Relaxed surfaces of Co4GeSi7 (Fd-3m)

Miller indices refer to the conventional cell with roughly a = 10.7 Å. A slab's termination, or an adsorbate's site, needn't be the most stable one. Unless it was free, the lattice is the bulk crystal's, which may come from another functional.

A (111) slab (16 Co, 4 Ge and 28 Si atoms), relaxed in r2SCAN:
48
Lattice="7.5629 0 0 -3.7814 6.5496 0 0 0 24.8263" pbc="T T F"
Ge 5.672 1.092 6.975
Si 1.891 1.103 7.201
Si 0.01 4.361 7.201
Si 3.772 4.361 7.201
Co -1.891 3.292 7.826
Co 1.891 3.275 7.827
Co -3.766 6.541 7.826
Co -0.015 6.541 7.826
Si -0.001 2.183 8.579
Si 3.783 2.183 8.579
Si -1.891 5.458 8.566
Si 1.891 5.459 8.579
Si -1.891 3.297 10.098
Si 1.891 3.275 10.105
Si -3.762 6.539 10.098
Si -0.019 6.539 10.098
Co 0.02 2.195 10.88
Co 3.761 2.195 10.88
Co 1.891 5.435 10.88
Co -1.891 5.458 10.863
Si 1.891 1.109 11.604
Ge 5.672 1.092 11.621
Si 0.015 4.358 11.604
Si 3.766 4.358 11.604
Si 0.015 2.192 13.222
Si 3.766 2.192 13.222
Si 1.891 5.44 13.222
Ge -1.891 5.458 13.205
Co 1.891 1.115 13.947
Co 0.02 4.355 13.947
Co 3.761 4.355 13.947
Co 5.672 1.092 13.963
Si 3.8 0.011 14.729
Si 7.544 0.011 14.729
Si 1.891 3.275 14.722
Si 5.672 3.253 14.729
Si 1.891 1.09 16.247
Si -0.001 4.367 16.247
Si 3.783 4.367 16.247
Si 5.672 1.092 16.261
Co 3.796 0.009 17
Co 7.548 0.009 17
Co 1.891 3.275 17
Co 5.672 3.258 17
Si 0.01 2.189 17.625
Si 3.772 2.189 17.625
Si 1.891 5.447 17.625
Ge -1.891 5.458 17.851

A (331) slab (40 Co, 10 Ge and 70 Si atoms), relaxed in r2SCAN:
120
Lattice="7.5629 0 0 3.7814 16.4829 0 0 0 28.0956" pbc="T T F"
Si 3.782 6.034 7.211
Si 7.563 6.034 7.211
Co 1.891 4.751 7.386
Co 5.672 4.755 7.383
Si 3.781 3.533 7.774
Si 7.564 3.533 7.774
Ge 5.672 9.114 8.218
Si 9.454 9.029 8.434
Co 3.77 7.775 8.613
Co 7.574 7.775 8.613
Si 1.891 6.486 8.863
Si 5.672 6.478 8.871
Si 5.672 3.842 9.462
Si 1.891 3.862 9.474
Si 3.771 12.066 9.621
Si 7.573 12.066 9.621
Co 3.79 2.52 9.769
Co 7.555 2.52 9.769
Co 5.672 10.848 9.808
Co 9.454 10.827 9.802
Ge 1.891 1.155 9.892
Si 5.672 1.328 10.126
Si 3.783 9.531 10.106
Si 7.562 9.531 10.106
Ge 9.454 15.184 10.492
Si 3.763 6.893 10.702
Si 7.581 6.893 10.702
Si 5.672 15.137 10.768
Co 1.891 5.598 10.978
Co 5.672 5.558 10.983
Co 3.792 13.893 10.974
Co 7.552 13.893 10.974
Si 3.793 4.274 11.245
Si 7.551 4.274 11.245
Si 5.672 12.588 11.286
Si 9.454 12.571 11.306
Si 3.779 1.701 11.928
Si 7.566 1.701 11.928
Si 5.672 9.993 11.918
Si 9.454 9.965 11.916
Co 1.891 0.417 12.244
Co 5.672 0.424 12.245
Co 3.764 8.678 12.24
Co 7.581 8.678 12.24
Ge 5.672 7.349 12.499
Si 1.891 7.379 12.494
Si 3.777 15.617 12.518
Si 7.567 15.617 12.518
Si 3.798 13.032 13.096
Si 7.547 13.032 13.096
Ge 1.891 4.743 13.154
Si 5.672 4.717 13.162
Co 3.806 3.441 13.432
Co 7.539 3.441 13.432
Co 5.672 11.742 13.412
Co 9.454 11.705 13.422
Si 1.891 2.149 13.734
Si 5.672 2.156 13.734
Si 3.768 10.438 13.7
Si 7.576 10.438 13.7
Si 3.768 7.779 14.395
Si 7.576 7.779 14.395
Si 5.672 16.062 14.362
Si 9.454 16.069 14.361
Co 1.891 6.513 14.674
Co 5.672 6.475 14.683
Co 3.806 14.777 14.664
Co 7.539 14.777 14.664
Si 5.672 13.501 14.933
Ge 9.454 13.475 14.942
Si 3.798 5.186 14.999
Si 7.547 5.186 14.999
Si 3.777 2.601 15.578
Si 7.567 2.601 15.578
Si 9.454 10.839 15.601
Ge 5.672 10.869 15.597
Co 1.891 1.311 15.851
Co 5.672 1.318 15.852
Co 3.764 9.54 15.856
Co 7.581 9.54 15.856
Si 3.784 0.034 16.168
Si 7.56 0.034 16.168
Si 5.672 8.224 16.178
Si 9.454 8.253 16.179
Si 1.891 5.647 16.789
Si 5.672 5.63 16.81
Si 3.793 13.944 16.85
Si 7.551 13.944 16.85
Co 3.792 4.325 17.122
Co 7.552 4.325 17.122
Co 9.454 12.62 17.117
Co 5.672 12.66 17.112
Si 5.672 3.081 17.328
Si 3.763 11.325 17.393
Si 7.581 11.325 17.393
Ge 1.891 3.034 17.603
Si 1.891 0.407 17.97
Si 3.783 8.687 17.99
Si 7.562 8.687 17.99
Ge 5.672 0.58 18.204
Co 1.891 7.391 18.293
Co 5.672 7.37 18.288
Co 3.79 15.698 18.327
Co 7.555 15.698 18.327
Si 3.771 6.152 18.474
Si 7.573 6.152 18.474
Si 5.672 14.376 18.633
Si 9.454 14.356 18.621
Si 5.672 11.74 19.224
Si 9.454 11.732 19.233
Co 3.77 10.443 19.483
Co 7.574 10.443 19.483
Si 9.454 9.188 19.661
Ge 5.672 9.104 19.877
Si 3.781 14.685 20.322
Si 7.564 14.685 20.322
Co 5.672 13.463 20.712
Co 9.454 13.467 20.709
Si 3.782 12.184 20.884
Si 7.563 12.184 20.884

A (110) slab (24 Co, 6 Ge and 42 Si atoms), relaxed in r2SCAN:
72
Lattice="7.5629 0 0 0 10.6955 0 0 0 25.3301" pbc="T T F"
Co 1.891 0 7.064
Co 5.672 0 7.064
Si 0.002 1.28 7.181
Si 3.779 1.28 7.181
Si 3.783 9.415 7.181
Si 7.561 9.415 7.181
Ge 1.891 4.081 8.735
Ge 5.672 6.615 8.735
Si 1.891 1.339 8.9
Si 5.672 1.363 8.886
Co 3.789 2.707 8.905
Co 7.555 2.707 8.905
Co 0.008 7.988 8.905
Co 3.773 7.988 8.905
Si 1.891 9.333 8.886
Si 5.672 9.356 8.9
Si 5.672 3.965 8.985
Si 1.891 6.731 8.985
Co 5.672 0.025 10.748
Si 3.794 1.338 10.741
Si 7.551 1.338 10.741
Si 0.012 9.357 10.741
Si 3.769 9.357 10.741
Co 1.891 10.671 10.748
Si 0.003 4.025 10.798
Si 3.778 4.025 10.798
Co 5.672 5.344 10.823
Co 1.891 5.352 10.823
Si 3.785 6.67 10.798
Si 7.56 6.67 10.798
Ge 1.891 1.334 12.665
Si 5.672 1.371 12.665
Co 3.804 2.677 12.665
Co 7.54 2.677 12.665
Si 1.891 4.012 12.665
Si 5.672 4.003 12.665
Si 1.891 6.692 12.665
Si 5.672 6.683 12.665
Co 0.022 8.018 12.665
Co 3.759 8.018 12.665
Si 1.891 9.324 12.665
Ge 5.672 9.362 12.665
Si 0.003 4.025 14.532
Si 3.778 4.025 14.532
Co 5.672 5.344 14.507
Co 1.891 5.352 14.507
Si 3.785 6.67 14.532
Si 7.56 6.67 14.532
Co 5.672 0.025 14.582
Si 3.794 1.338 14.589
Si 7.551 1.338 14.589
Si 0.012 9.357 14.589
Si 3.769 9.357 14.589
Co 1.891 10.671 14.582
Si 5.672 3.965 16.345
Si 1.891 6.731 16.345
Si 1.891 1.339 16.431
Si 5.672 1.363 16.444
Co 3.789 2.707 16.425
Co 7.555 2.707 16.425
Co 0.008 7.988 16.425
Co 3.773 7.988 16.425
Si 1.891 9.333 16.444
Si 5.672 9.356 16.431
Ge 1.891 4.081 16.595
Ge 5.672 6.615 16.595
Si 0.002 1.28 18.149
Si 3.779 1.28 18.149
Si 3.783 9.415 18.149
Si 7.561 9.415 18.149
Co 1.891 0 18.266
Co 5.672 0 18.266

A (211) slab (40 Co, 10 Ge and 70 Si atoms), relaxed in r2SCAN:
120
Lattice="7.5629 0 0 0 18.5251 0 0 0 27.0798" pbc="T T F"
Co 5.672 7.526 7.079
Si 5.672 5.338 7.194
Co 0.03 4.611 8.147
Co 3.751 4.611 8.147
Si 3.838 6.871 8.156
Si 7.506 6.871 8.156
Si 3.797 2.313 8.302
Si 7.547 2.313 8.302
Si 1.891 8.351 9.133
Si 5.672 8.5 9.102
Co 1.891 1.529 9.234
Co 5.672 1.541 9.243
Si 5.672 3.832 9.179
Co 5.672 10.805 9.21
Ge 5.672 13.16 9.174
Ge 5.672 17.716 9.187
Si 1.891 3.846 9.252
Si 1.891 17.798 9.365
Co 0.002 7.747 10.236
Co 3.779 7.747 10.236
Si 3.859 10.03 10.239
Si 7.486 10.03 10.239
Si 3.784 0.723 10.304
Si 7.56 0.723 10.304
Si 3.784 5.387 10.274
Si 7.561 5.387 10.274
Co 0.023 16.904 10.308
Co 3.758 16.904 10.308
Si 3.819 14.627 10.376
Si 7.526 14.627 10.376
Ge 1.891 11.551 10.76
Co 5.672 4.644 11.32
Si 5.672 6.981 11.278
Si 5.672 11.598 11.328
Co 1.891 13.786 11.33
Si 1.891 2.313 11.381
Si 5.672 2.325 11.373
Co 1.891 4.615 11.406
Ge 1.891 6.954 11.383
Si 1.891 16.11 11.365
Si 5.672 16.165 11.417
Co 5.672 13.881 11.525
Si 0.007 3.821 12.432
Si 3.774 3.821 12.432
Si 0.001 8.551 12.436
Si 3.781 8.551 12.436
Co 0.059 10.841 12.367
Co 3.723 10.841 12.367
Co 0.015 1.527 12.455
Co 3.766 1.527 12.455
Si 0.002 13.139 12.528
Si 3.78 13.139 12.528
Si 0.008 17.694 12.453
Si 3.773 17.694 12.453
Si 5.672 10.097 13.422
Si 1.891 0.741 13.491
Ge 5.672 0.727 13.541
Ge 5.672 5.448 13.539
Co 5.672 7.799 13.467
Si 1.891 14.606 13.514
Co 1.891 16.911 13.507
Si 1.891 5.434 13.589
Co 1.891 7.789 13.573
Si 1.891 10.094 13.565
Co 5.672 16.901 13.613
Si 5.672 14.603 13.658
Si 0.007 2.354 14.647
Si 3.774 2.354 14.647
Co 0.015 4.648 14.625
Co 3.766 4.648 14.625
Si 0.008 7.006 14.626
Si 3.773 7.006 14.626
Si 0.002 11.561 14.551
Si 3.78 11.561 14.551
Si 0.001 16.15 14.644
Si 3.781 16.15 14.644
Co 0.059 13.859 14.713
Co 3.723 13.859 14.713
Co 5.672 10.819 15.555
Co 1.891 1.561 15.674
Si 5.672 3.85 15.706
Si 1.891 3.862 15.699
Si 5.672 8.535 15.663
Si 1.891 8.59 15.714
Co 1.891 10.914 15.75
Ge 1.891 17.746 15.697
Co 5.672 1.531 15.76
Si 5.672 13.102 15.752
Si 5.672 17.719 15.801
Ge 1.891 13.149 16.32
Si 3.819 10.073 16.704
Si 7.526 10.073 16.704
Si 3.784 0.788 16.806
Si 7.561 0.788 16.806
Si 3.784 5.452 16.776
Si 7.56 5.452 16.776
Co 0.023 7.796 16.772
Co 3.758 7.796 16.772
Si 3.859 14.67 16.841
Si 7.486 14.67 16.841
Co 0.002 16.953 16.844
Co 3.779 16.953 16.844
Si 1.891 6.902 17.714
Si 1.891 2.329 17.828
Co 1.891 4.646 17.846
Co 5.672 4.634 17.837
Si 5.672 2.343 17.901
Ge 5.672 6.984 17.893
Ge 5.672 11.54 17.905
Co 5.672 13.895 17.87
Si 1.891 16.349 17.947
Si 5.672 16.2 17.978
Si 3.797 3.862 18.778
Si 7.547 3.862 18.778
Co 0.03 1.564 18.933
Co 3.751 1.564 18.933
Si 3.838 17.829 18.923
Si 7.506 17.829 18.923
Si 5.672 0.837 19.886
Co 5.672 17.174 20.001

A (210) slab (40 Co, 10 Ge and 70 Si atoms), relaxed in r2SCAN:
120
Lattice="10.6955 0 0 -5.3477 11.9579 0 0 0 28.3318" pbc="T T F"
Co 5.338 4.744 7.196
Si 4.084 3.01 7.794
Si 6.599 2.996 7.804
Co 5.315 1.189 8.255
Co -2.665 7.094 8.354
Si 6.717 5.357 8.839
Ge 1.235 5.451 8.766
Si 4.057 5.379 8.878
Si -1.353 5.397 8.986
Si -1.288 11.398 8.963
Si 1.248 11.398 8.957
Co 8.069 3.566 9.371
Co 2.643 3.652 9.383
Co -0.03 9.561 9.433
Ge 9.476 1.738 9.828
Si 3.959 1.807 9.988
Si 6.672 1.777 9.993
Si 1.253 7.734 9.968
Si 4.04 7.658 10.007
Si 6.709 7.705 10.033
Si -1.335 7.767 10.035
Si 1.361 1.867 10.06
Co 2.618 0.033 10.588
Co 8.056 0.001 10.576
Co 5.398 5.935 10.645
Co -0.051 5.976 10.779
Ge -4.15 10.178 10.871
Si 6.723 4.156 11.13
Si 1.328 10.175 11.147
Si -1.338 4.143 11.214
Si 1.318 4.192 11.214
Si 3.984 4.161 11.173
Si -1.345 10.178 11.184
Si 3.986 10.224 11.204
Co 2.695 8.411 11.65
Co 5.32 2.396 11.735
Co -2.712 8.432 11.786
Co 0.012 2.407 11.868
Si 4.005 0.601 12.33
Si 6.687 0.574 12.324
Si 1.334 0.632 12.424
Si 9.366 0.622 12.397
Si -1.411 6.637 12.412
Si 1.362 6.626 12.392
Ge 4 6.584 12.393
Si 6.724 6.606 12.407
Co 0.027 10.759 12.924
Co 5.359 10.761 12.946
Co 2.658 4.782 13.004
Co 8.016 4.814 12.952
Si -1.332 8.965 13.548
Si 1.352 8.98 13.495
Si 4.012 8.995 13.535
Si -1.337 2.992 13.605
Si 1.338 2.997 13.619
Si 3.985 2.997 13.575
Ge 6.668 2.986 13.574
Si 6.676 8.985 13.579
Co -0.008 7.168 14.133
Co 2.694 1.227 14.168
Co 8.001 1.165 14.164
Co 5.356 7.182 14.198
Si -4.01 11.358 14.726
Si 4.01 11.352 14.713
Si -1.328 5.364 14.753
Si 1.336 5.355 14.797
Si 3.996 5.369 14.837
Si 6.68 5.385 14.784
Ge -1.32 11.363 14.758
Si 1.363 11.352 14.757
Co 2.69 9.567 15.328
Co -0.011 3.588 15.386
Co 5.321 3.59 15.408
Co -2.668 9.536 15.38
Si 1.33 1.77 15.935
Si 9.361 1.76 15.908
Si -1.376 7.744 15.925
Si 3.985 7.724 15.94
Si 6.758 7.713 15.919
Ge 1.347 7.765 15.938
Si 4.009 1.817 16.008
Si 6.69 1.79 16.002
Co -2.636 5.918 16.545
Co 5.335 11.942 16.464
Co 0.028 11.953 16.597
Co 2.653 5.939 16.682
Si 1.362 4.125 17.128
Si 6.692 4.172 17.148
Si -4.01 10.206 17.118
Si 4.03 10.158 17.118
Si 4.02 4.175 17.185
Si -1.375 10.193 17.202
Si 1.364 10.189 17.159
Ge -1.198 4.171 17.461
Co 5.398 8.374 17.552
Co 8.077 2.358 17.744
Co -0.05 8.414 17.687
Co 2.64 2.39 17.755
Si 9.335 0.525 18.272
Si 4.024 0.614 18.339
Si 6.737 0.584 18.344
Si -1.361 6.644 18.299
Si 6.682 6.582 18.297
Si 1.308 6.691 18.325
Si 4.094 6.616 18.364
Ge 1.219 0.653 18.503
Co 5.377 4.788 18.899
Co 2.705 10.697 18.949
Co -2.722 10.784 18.96
Si -3.995 8.952 19.346
Si 4.099 2.952 19.375
Si 6.636 2.952 19.368
Si -1.37 8.992 19.493
Si 1.291 8.971 19.454
Ge 4.113 8.898 19.565
Co -2.682 7.255 19.977
Co 5.38 1.202 20.077
Si 1.264 11.34 20.538
Si -1.251 11.354 20.528
Co 0.01 9.606 21.136

A (311) slab (32 Co, 8 Ge and 56 Si atoms), relaxed in r2SCAN with the first 36 atoms held:
96
Lattice="7.5629 0 0 -3.7814 12.5416 0 0 0 26.9277" pbc="T T F"
Si 1.891 0.58 11.435
Ge 5.672 0.57 11.457
Si 0.017 6.856 11.464
Si 3.764 6.856 11.464
Co -1.891 10.819 11.839
Co 0.02 4.555 11.873
Co 3.762 4.555 11.873
Co 1.891 10.807 11.864
Si -1.891 8.561 12.241
Si 0.017 2.296 12.27
Si 3.764 2.296 12.27
Si 1.891 8.551 12.263
Si 1.891 3.99 13.069
Si 5.672 3.98 13.091
Si 0.017 10.246 13.062
Si 3.764 10.246 13.062
Co 1.891 1.734 13.468
Co 5.672 1.722 13.494
Co 0.02 7.987 13.46
Co 3.762 7.987 13.46
Si 0.017 5.685 13.868
Si 3.764 5.685 13.868
Ge -1.891 11.971 13.875
Si 1.891 11.961 13.897
Si -0.017 1.156 14.689
Si 3.799 1.156 14.689
Ge -1.891 7.411 14.682
Si 1.891 7.421 14.66
Co 1.891 5.119 15.064
Co 5.672 5.107 15.089
Co 0.02 11.395 15.097
Co 3.762 11.395 15.097
Si 1.891 2.861 15.466
Si 5.672 2.85 15.488
Si 0.017 9.137 15.495
Si 3.764 9.137 15.495
Co 1.887 0.564 7.192
Co 3.845 6.89 7.209
Ge 1.887 10.873 7.49
Si -1.88 10.933 7.641
Si -0.025 4.521 7.658
Si 3.778 4.755 7.725
Ge 1.692 6.428 7.974
Si -1.826 6.304 8.203
Si 3.755 0.001 8.314
Si -3.751 12.526 8.316
Co 1.884 4.013 8.624
Co 5.658 3.952 8.596
Co 3.799 10.249 8.627
Co -0.008 10.271 8.658
Si 5.663 1.725 8.978
Si 1.89 1.775 9.06
Si 0.005 8.05 9.088
Si 3.784 8.012 9.11
Si 0.017 3.381 9.887
Si 3.751 3.397 9.865
Si -1.892 9.676 9.858
Si 1.899 9.673 9.867
Co 0.009 1.134 10.251
Co 3.767 1.153 10.256
Co -1.86 7.428 10.259
Co 1.88 7.402 10.284
Si 1.893 5.133 10.637
Ge 5.667 5.121 10.639
Si 3.798 11.365 10.64
Si -0.016 11.38 10.652
Si -0.017 4.571 16.289
Si 3.798 4.564 16.285
Si -1.887 10.839 16.32
Si 1.889 10.858 16.307
Co 0.003 2.302 16.663
Co 3.778 2.289 16.669
Co -1.911 8.569 16.709
Co 1.902 8.598 16.672
Si -0.002 0.032 17.047
Si 3.789 0.018 17.063
Si -1.892 6.278 17.107
Ge 1.889 6.305 17.061
Si 5.673 1.674 17.858
Si -0.021 7.965 17.877
Si 3.793 7.988 17.952
Ge 1.891 1.76 18.167
Co -1.887 11.97 18.328
Co 1.899 11.981 18.335
Co -0.015 5.701 18.369
Co 3.796 5.714 18.35
Si -0.049 3.44 18.629
Si 3.824 3.446 18.628
Si -1.891 9.693 18.679
Si 1.902 9.683 18.665
Si 3.787 11.332 19.25
Si 5.664 5.039 19.347
Si 1.898 5.112 19.313
Si 0.008 11.282 19.279
Co 5.669 2.85 19.747
Co 0.01 9.132 19.753

A (100) slab (16 Co, 4 Ge and 28 Si atoms), relaxed in r2SCAN:
48
Lattice="7.5629 0 0 0 7.5629 0 0 0 24.7436" pbc="T T F"
Co 3.742 0 7.216
Co 0.002 3.781 7.2
Ge 5.875 0 8.096
Si 1.866 0 8.363
Si 0.002 1.946 8.445
Si 3.768 1.872 8.43
Si 1.921 3.781 8.377
Si 5.662 3.781 8.392
Si 0.002 5.617 8.445
Si 3.768 5.691 8.43
Co 1.877 1.917 9.704
Co 5.662 1.902 9.711
Co 1.877 5.645 9.704
Co 5.662 5.661 9.711
Ge 1.887 0 11.039
Si 5.658 0 11.015
Si 3.797 1.9 11.037
Si 7.529 1.91 11.046
Si 1.88 3.781 11.019
Si 5.664 3.781 11.026
Si 3.797 5.663 11.037
Si 7.529 5.653 11.046
Co 3.8 3.781 12.344
Co 3.8 0 12.399
Co 7.526 0 12.373
Co 7.526 3.781 12.37
Si 1.88 0 13.725
Si 5.664 0 13.717
Si 3.797 1.882 13.706
Si 7.529 1.871 13.698
Ge 1.887 3.781 13.704
Si 5.658 3.781 13.729
Si 3.797 5.681 13.706
Si 7.529 5.692 13.698
Co 1.877 1.864 15.039
Co 5.662 1.879 15.033
Co 1.877 5.699 15.039
Co 5.662 5.684 15.033
Si 0.002 1.835 16.298
Si 3.768 1.909 16.313
Si 0.002 5.728 16.298
Si 3.768 5.654 16.313
Si 1.921 0 16.367
Si 5.662 0 16.352
Si 1.866 3.781 16.381
Ge 5.875 3.781 16.648
Co 0.002 0 17.544
Co 3.742 3.781 17.527

A (511) slab (40 Co, 10 Ge and 70 Si atoms), relaxed in r2SCAN:
120
Lattice="7.5629 0 0 -3.7814 19.6489 0 0 0 24.8263" pbc="T T F"
Si 1.891 1.749 7.1
Si 5.672 1.719 7.195
Si -0.268 3.397 7.696
Si 4.049 3.397 7.696
Co 1.891 19.069 7.69
Co -1.891 19.259 7.785
Ge 1.891 5.797 8.019
Co 0.038 9.489 7.991
Co 3.744 9.489 7.991
Si 5.672 5.06 8.106
Si -0.16 15.275 8.173
Si 3.941 15.275 8.173
Ge 1.891 16.803 8.242
Si -1.891 17.065 8.532
Co 1.891 3.429 8.609
Si 0.121 7.379 8.693
Si 3.661 7.379 8.693
Co -0.253 13.12 8.725
Co 4.034 13.12 8.725
Si -0.03 18.821 8.979
Si 3.812 18.821 8.979
Si 5.672 9.13 9.058
Si 1.891 9.24 9.195
Si 5.672 0.657 9.414
Co 5.672 2.818 9.374
Si 1.891 1.094 9.463
Ge 1.891 12.858 9.536
Co 5.672 6.79 9.622
Si -0.044 10.996 9.627
Si 3.826 10.996 9.627
Co -0.044 16.705 9.947
Co 3.825 16.705 9.947
Si -1.891 12.723 10.148
Si 0.219 2.975 10.155
Si 3.562 2.975 10.155
Co 1.891 7.091 10.25
Si 1.891 4.809 10.567
Si -0.039 14.5 10.583
Si 3.821 14.5 10.583
Co -0.019 0.798 10.737
Co 3.801 0.798 10.737
Ge 5.672 4.673 10.724
Co 1.891 10.91 10.944
Co -1.891 10.493 10.958
Si -0.114 6.517 11.076
Si 3.895 6.517 11.076
Si 1.891 16.287 11.113
Si -1.891 16.451 11.243
Si 5.672 8.305 11.489
Si -0.018 18.205 11.618
Si 3.799 18.205 11.618
Si 1.891 8.772 11.658
Co 1.891 13.951 11.779
Si 1.891 0.369 11.921
Co -1.891 14.254 11.924
Co 0.096 4.387 12.015
Co 3.685 4.387 12.015
Ge 5.672 0.323 12.119
Si 0.016 10.266 12.155
Si 3.765 10.266 12.155
Si 0.016 2.105 12.672
Si 3.765 2.105 12.672
Ge -1.891 12.048 12.707
Co 0.096 7.985 12.812
Co 3.685 7.985 12.812
Si 1.891 12.003 12.906
Co 1.891 17.766 12.902
Co -1.891 18.07 13.047
Si 1.891 3.6 13.168
Si 0.018 13.815 13.209
Si 3.764 13.815 13.209
Si 5.672 4.067 13.338
Si 1.891 15.569 13.583
Si -1.891 15.734 13.713
Si -0.114 5.855 13.751
Si 3.895 5.855 13.751
Co 1.891 1.462 13.882
Co 5.672 1.879 13.868
Ge 5.672 7.698 14.102
Co -0.019 11.574 14.089
Co 3.801 11.574 14.089
Si 0.039 17.521 14.243
Si 3.742 17.521 14.243
Si 1.891 7.562 14.259
Co 1.891 5.28 14.576
Si 0.219 9.397 14.671
Si 3.562 9.397 14.671
Si 1.891 19.297 14.679
Co 0.044 15.315 14.88
Co 3.738 15.315 14.88
Si -0.044 1.376 15.199
Si 3.826 1.376 15.199
Co 5.672 5.582 15.205
Ge -1.891 19.162 15.29
Si 1.891 11.278 15.363
Si -1.891 11.715 15.412
Co 5.672 9.554 15.452
Si 1.891 3.131 15.631
Si 5.672 3.241 15.768
Si 0.03 13.2 15.848
Si 3.751 13.2 15.848
Si 0.121 4.993 16.133
Si 3.661 4.993 16.133
Co 0.253 18.9 16.102
Co 3.529 18.9 16.102
Co 1.891 8.942 16.218
Si 1.891 14.955 16.294
Ge -1.891 15.217 16.584
Si 5.672 7.312 16.721
Si 0.16 16.745 16.653
Si 3.621 16.745 16.653
Co 0.038 2.882 16.835
Co 3.744 2.882 16.835
Ge 1.891 6.575 16.808
Co 1.891 12.761 17.041
Si -0.268 8.975 17.131
Si 4.049 8.975 17.131
Co -1.891 12.951 17.136
Si -1.891 10.652 17.632
Si 1.891 10.622 17.726

A (311) slab (32 Co, 8 Ge and 56 Si atoms), relaxed in r2SCAN:
96
Lattice="7.5629 0 0 -3.7814 12.5416 0 0 0 28.4893" pbc="T T F"
Co 1.891 0.458 7.129
Si -1.891 10.847 7.589
Ge 1.893 6.288 8.211
Si -3.72 12.474 8.282
Si -0.061 12.475 8.282
Co 0.017 10.227 8.627
Co 3.765 10.228 8.628
Co 1.891 3.994 8.705
Si 5.671 1.619 9.035
Si 1.891 1.714 8.975
Si 0.054 7.959 9.101
Si 3.727 7.958 9.101
Si -1.891 9.635 9.773
Si 1.891 9.63 9.836
Si 0.077 3.422 9.865
Si 3.705 3.422 9.865
Co -0.008 1.165 10.186
Co 3.788 1.165 10.187
Co -1.891 7.387 10.191
Ge 5.671 5.065 10.289
Co 1.89 7.384 10.388
Si 0 11.364 10.587
Si 3.781 11.364 10.588
Si 1.89 5.132 10.658
Si 1.89 0.575 11.348
Ge 5.672 0.571 11.449
Si -0.02 6.854 11.48
Si 3.801 6.854 11.481
Co -1.891 10.814 11.737
Co -0.026 4.567 11.834
Co 3.806 4.568 11.835
Co 1.89 10.815 11.826
Si 0.001 2.31 12.242
Si 3.781 2.31 12.242
Si -1.891 8.545 12.192
Si 1.891 8.567 12.292
Si 1.89 4.009 13.01
Si 0.006 10.236 13.005
Si 3.774 10.237 13.005
Si 5.672 4.008 13.07
Co 1.89 1.745 13.37
Co 5.672 1.73 13.484
Co -0.005 8.003 13.46
Co 3.786 8.004 13.46
Si -0.005 5.689 13.843
Si 3.787 5.69 13.843
Ge -1.89 11.973 13.796
Si 1.891 11.951 13.869
Si 0.005 1.152 14.647
Si 3.776 1.15 14.646
Si 1.89 7.432 14.621
Ge -1.891 7.409 14.693
Co 1.89 5.111 15.005
Co -0.004 11.378 15.029
Co 3.786 11.379 15.029
Co 5.673 5.096 15.119
Si 1.891 2.833 15.419
Si 5.673 2.832 15.479
Si 0.007 9.145 15.484
Si 3.775 9.146 15.484
Si -0.001 4.531 16.248
Si 3.782 4.53 16.247
Si 1.891 10.816 16.198
Si -1.891 10.838 16.297
Co 0.026 2.274 16.655
Co 3.757 2.273 16.654
Co 1.891 8.568 16.663
Co -1.891 8.568 16.753
Ge 1.891 6.27 17.041
Si -3.761 12.528 17.009
Si -0.02 12.528 17.009
Si -1.89 6.265 17.141
Si 5.672 1.709 17.831
Si 0 8.018 17.901
Si 3.782 8.019 17.902
Co 1.891 11.998 18.101
Ge 1.891 1.776 18.2
Co 0.008 5.676 18.303
Co 3.775 5.676 18.302
Co -1.891 11.995 18.298
Si -0.077 3.419 18.625
Si 3.858 3.419 18.624
Si -1.891 9.747 18.716
Si 1.891 9.752 18.653
Si 0.054 11.424 19.388
Si 3.728 11.424 19.388
Si 5.672 5.127 19.514
Si 1.892 5.222 19.454
Co 5.672 2.847 19.784
Co 0.017 9.155 19.861
Co 3.765 9.155 19.862
Si -0.062 6.909 20.207
Si 3.842 6.908 20.207
Ge 5.67 0.553 20.279
Si -1.891 8.536 20.9
Co -1.891 6.383 21.361
